Relaxed surfaces of CdZn3O4 (P21)

Miller indices refer to the conventional cell with roughly a = 5.7 Å, b = 5.3 Å, c = 6.6 Å, beta = 90.0°. A slab's termination, or an adsorbate's site, needn't be the most stable one. Unless it was free, the lattice is the bulk crystal's, which may come from another functional.

A (100) slab (4 Cd, 16 O and 12 Zn atoms), relaxed in r2SCAN+rVV10:
32
Lattice="5.2662 0 0 0 6.6671 0 0 0 24.9048" pbc="T T F"
Zn 3.727 0.893 7.237
O 3.501 2.656 7.291
O 3.519 5.793 7.27
Cd 4.955 4.218 7.661
Zn 2.637 5.767 9.044
Zn 2.642 2.664 9.084
O 0.708 2.672 9.155
O 0.71 5.749 9.196
O 3.364 0.877 9.702
Zn 0.101 0.886 9.823
O 3.385 4.235 10.108
Zn 0.118 4.196 10.31
Cd 2.762 0.776 11.793
O 0.537 0.912 11.785
Zn 2.764 4.205 11.991
O 0.805 4.089 12.08
O 3.438 2.578 12.825
Zn 0.131 2.462 12.914
O 3.17 5.755 13.12
Cd 0.129 5.891 13.112
Zn 2.751 2.471 14.594
O 0.752 2.432 14.797
Zn 2.734 5.781 15.081
O 0.731 5.79 15.202
O 3.343 0.918 15.708
O 3.342 3.995 15.75
Zn 0.009 4.003 15.821
Zn 0.004 0.9 15.861
Cd 2.322 2.449 17.244
O 0.886 0.874 17.635
O 0.868 4.011 17.613
Zn 1.094 5.774 17.668

A (100) slab (6 Cd, 24 O and 18 Zn atoms), relaxed in r2SCAN+rVV10 with the first 23 atoms held:
48
Lattice="5.2662 0 0 0 6.6671 0 0 0 29.8866" pbc="T T F"
Zn 0.007 2.53 11.098
O 3.311 2.649 11.146
O 3.074 5.719 11.138
Cd 0.027 5.778 11.115
O 0.655 2.513 12.965
Zn 2.643 2.552 12.98
Zn 2.641 5.786 13.052
O 0.666 5.816 13.207
O 3.299 0.848 13.739
Zn 0.008 0.878 13.894
Zn 0.01 4.112 13.966
O 3.288 4.151 13.98
O 0.441 0.945 15.808
Cd 2.66 0.886 15.83
O 0.678 4.015 15.8
Zn 2.64 4.135 15.848
Zn 0.007 2.527 16.873
O 3.311 2.646 16.921
O 3.074 5.716 16.913
Cd 0.027 5.775 16.891
O 0.655 2.51 18.74
Zn 2.643 2.549 18.755
Zn 2.641 5.783 18.827
O 0.621 2.513 7.282
Zn 2.452 2.524 7.548
O 0.627 5.816 7.46
Zn 2.473 5.812 7.619
O 3.282 0.845 7.964
Zn 5.265 0.864 8.039
Zn 5.265 4.126 8.114
O 3.267 4.152 8.205
O 0.412 0.946 10.034
O 0.658 4.02 10.027
Cd 2.62 0.892 10.114
Zn 2.602 4.134 10.121
O 0.668 5.815 18.97
O 3.285 0.846 19.511
Zn 5.246 0.862 19.616
Zn 5.253 4.125 19.679
O 3.28 4.149 19.751
O 0.435 0.897 21.548
O 0.681 4.045 21.538
Cd 2.627 0.874 21.658
Zn 2.634 4.146 21.689
Zn 5.048 2.534 22.23
Cd 5.125 5.749 22.551
O 3.27 2.635 22.681
O 3.024 5.725 22.698
